Computed properties of CdSnBr6 (P-3)

This crystal was built from CdOsF6 (R-3; itself a constructed crystal) by replacing F by Br, then replacing Os by Sn, then rearranging the Cd and Sn atoms into a pattern of space group P-3.

Structure relaxed by r2SCAN in the program VASP. Also run on that structure: the hybrid HSE06 (VASP). Relaxed separately: PBEsol (VASP).

Computing times, on virtual CPUs of a shared Intel Xeon server
Method | k-points | One run
r2SCAN (VASP) | 4×4×1 | not given
r2SCAN (GPAW) | 4×4×1 | 42 min on 8 CPUs
PBEsol (VASP) | 4×4×1 | not given
LAK (VASP) | 4×4×1 | not given
HSE03 (VASP) | 2×2×1 | not given
HSE06 (VASP) | 2×2×1 | not given
One run is the wall time to compute the 24-atom cell from scratch, at fixed geometry with those k-points, plus any analysis of its bands, orbitals and charges, which differs between methods.

An atom moved by 3.2 Å as the cell relaxed, so its bonds may not be those that it was built with. A machine-learned potential finds that this structure, once disturbed, distorts and gains at least 89 meV per atom. The formation energy's elemental references include the Br2 molecule.

Trigonal, P-3 (No. 147), with a = 6.866 Å, c = 18.969 Å
Br 6g (0.3341, 0.0184, 0.4234), 6g (0.0091, 0.6435, 0.2660), 6g (0.0009, 0.3334, 0.0839)
Cd 2d (2/3, 1/3, 0.0003), 1a (0, 0, 0)
Sn 1b (0, 0, 1/2), 2d (2/3, 1/3, 0.3208)

At 0 K, the machine-learned potential MACE-MPA-0 finds it unstable, with imaginary vibration at the zone centre (down to 30i cm⁻¹).

Property | Method and value
Band gap (eV) | r2SCAN gives 1.00, HSE06 gives 1.57, PBEsol gives 0.70
Formation energy (eV/atom) | r2SCAN gives −0.929, PBEsol gives −0.815
Volume per atom (Å³) | r2SCAN gives 32.27, PBEsol gives 31.60
Harmonic-mean electron mass (m_e) | r2SCAN gives 0.785, PBEsol gives 0.669

In r2SCAN the gap is direct in this ordered cell; the valence edge is mainly Br p; the conduction edge is mainly Br p and Sn s. The machine-learned potential MACE-MPA-0 disagrees on the volume per atom, giving 34.63 Å³.